Relaxed structures: BiAl0.25Sc0.75O3/AgNb0.25Sb0.75O3 on BiAl0.25Sc0.75O3(001)

Each layer is strained to the substrate's lattice, and an alloy is one ordered cell. In a superlattice, the layers' middles were held while the interfaces relaxed.

Bulk AgNb0.25Sb0.75O3, strained in its (001) plane, started from a⁻a⁻c⁺ tilts (AgNb0.25Sb0.75O3), relaxed in r2SCAN:
{"group": "P-1", "cell": {"a": 5.61, "b": 5.61, "c": 7.731, "alpha": 90.05, "beta": 90.42, "gamma": 90.0}, "sites": [["Ag", "2i", 0.0054, 0.5003, 0.7513], ["Ag", "2i", 0.4949, 0.995, 0.2474], ["Nb", "1a", 0, 0, 0], ["O", "2i", 0.0009, 0.0719, 0.2514], ["O", "2i", 0.2209, 0.7201, 0.456], ["O", "2i", 0.2372, 0.2636, 0.9653], ["O", "2i", 0.2631, 0.7615, 0.036], ["O", "2i", 0.2791, 0.2213, 0.5431], ["O", "2i", 0.4954, 0.5845, 0.7493], ["Sb", "1b", 0, 0, 0.5], ["Sb", "1e", 0.5, 0.5, 0], ["Sb", "1h", 0.5, 0.5, 0.5]]}

Bulk AgNb0.25Sb0.75O3, strained in its (001) plane, started from a⁻a⁻c⁻ tilts (AgNb0.25Sb0.75O3), relaxed in r2SCAN:
{"group": "P-1", "cell": {"a": 5.61, "b": 5.61, "c": 7.731, "alpha": 90.05, "beta": 90.42, "gamma": 90.0}, "sites": [["Ag", "2i", 0.0053, 0.5004, 0.7514], ["Ag", "2i", 0.495, 0.9951, 0.2474], ["Nb", "1a", 0, 0, 0], ["O", "2i", 0.0007, 0.0716, 0.2514], ["O", "2i", 0.2205, 0.7197, 0.4561], ["O", "2i", 0.2367, 0.2642, 0.9654], ["O", "2i", 0.2636, 0.7621, 0.0359], ["O", "2i", 0.2794, 0.221, 0.5429], ["O", "2i", 0.4954, 0.5843, 0.7493], ["Sb", "1b", 0, 0, 0.5], ["Sb", "1e", 0.5, 0.5, 0], ["Sb", "1h", 0.5, 0.5, 0.5]]}

A superlattice of the two layers (11 Ag, 3 Al, 13 Bi, 3 Nb, 72 O, 8 Sb and 10 Sc atoms), relaxed in r2SCAN:
120
Lattice="5.61 0 0 0 5.61 0 -0.0527 -0.2139 47.0748" pbc="T T T"
Sc 2.814 2.815 0.068
Nb 5.557 5.593 0.079
O 3.983 1.003 0.201
O 4.622 3.859 0.154
Ag 0.008 2.74 1.95
O 2.341 2.78 2.02
O 0.466 5.597 1.968
Ag 2.826 5.559 1.96
O 4.342 1.488 3.523
O 4.105 4.301 3.519
Sb 2.8 2.77 3.89
Sb 0.009 5.576 3.901
O 1.518 1.254 4.273
O 1.294 4.08 4.276
O 5.173 -0.013 5.809
Ag 0.035 2.711 5.827
O 3.3 2.797 5.801
Ag 2.797 5.523 5.822
O 1.473 1.277 7.462
O 1.332 4.08 7.452
Sb 2.799 2.749 7.73
Nb -0.006 5.554 7.73
O 4.266 1.418 8.008
O 4.125 4.221 7.999
Ag 5.574 2.706 9.643
O 2.323 2.76 9.668
O 0.396 5.545 9.674
Ag 2.796 5.51 9.653
O 4.031 1.157 11.255
O 4.359 3.962 11.262
Sb 2.796 2.721 11.596
Sb -0.009 5.526 11.596
O 1.232 1.479 11.929
O 1.561 4.284 11.936
Ag 0.017 2.735 13.548
O 3.268 2.681 13.523
Ag 2.796 5.542 13.539
O 5.196 5.507 13.517
O 1.457 1.207 15.187
O 1.314 4.009 15.198
Sb 2.784 2.679 15.451
Nb 5.589 5.485 15.473
O 4.246 1.347 15.74
O 4.106 4.15 15.738
O 2.289 2.645 17.392
Ag 5.558 2.611 17.366
Ag 2.761 5.442 17.365
O 0.372 5.49 17.423
O 4.337 3.882 18.925
O 4 1.047 19.011
Sb 2.797 2.657 19.291
Sb 5.554 5.425 19.363
O 1.273 1.324 19.738
O 1.55 4.193 19.667
O 3.225 2.566 21.18
O 5.188 5.29 21.282
Ag -0.011 2.737 21.43
Bi 2.65 0.097 21.52
O 1.223 1.303 22.852
O 1.619 4.379 22.994
Sc 2.789 2.68 23.197
Al 0.012 5.428 23.253
O 4.008 0.91 23.463
O 4.489 3.916 23.673
O 0.498 -0.011 25.134
Bi 2.792 5.244 25.135
Bi 5.551 2.492 25.179
O 2.205 2.835 25.202
O 3.852 0.915 26.786
O 4.576 3.693 26.799
Sc 2.793 2.635 27.213
Sc -0.026 5.473 27.199
O 1.049 1.576 27.624
O 1.753 4.402 27.617
Bi 2.723 0.015 29.225
O 3.368 2.515 29.217
Bi 0.005 2.873 29.257
O 5.024 5.285 29.309
O 1.007 1.434 30.822
O 1.568 4.342 30.778
Sc 2.774 2.628 31.188
Al -0.031 5.433 31.188
O 3.981 0.913 31.597
O 4.541 3.821 31.554
O 0.525 -0.035 33.063
Bi 5.544 2.401 33.106
Bi 2.822 5.237 33.146
O 2.182 2.764 33.157
O 3.814 0.868 34.75
O 4.511 3.699 34.73
Sc 2.769 2.618 35.16
Sc -0.036 5.423 35.16
O 1.027 1.538 35.59
O 1.724 4.368 35.57
Bi 2.715 0 37.173
O 3.356 2.473 37.163
Bi -0.006 2.836 37.213
O 5.012 5.271 37.256
O 1.554 4.313 38.71
O 0.994 1.407 38.756
Sc 2.761 2.599 39.118
Al 5.561 5.405 39.108
O 3.964 0.882 39.522
O 4.528 3.79 39.485
O 0.508 -0.076 40.963
Bi 5.529 2.363 41.011
O 2.173 2.719 41.079
Bi 2.788 5.204 41.062
O 3.821 0.826 42.637
O 4.545 3.608 42.693
Sc -0.04 5.378 43.028
Sc 2.76 2.573 43.083
O 1.712 4.317 43.426
O 1.081 1.427 43.522
Bi 2.634 0.006 45.047
O 3.33 2.394 45.08
Bi 5.533 2.827 45.081
O 5.039 5.184 45.09
O 1.103 1.26 46.58
O 1.55 4.192 46.56
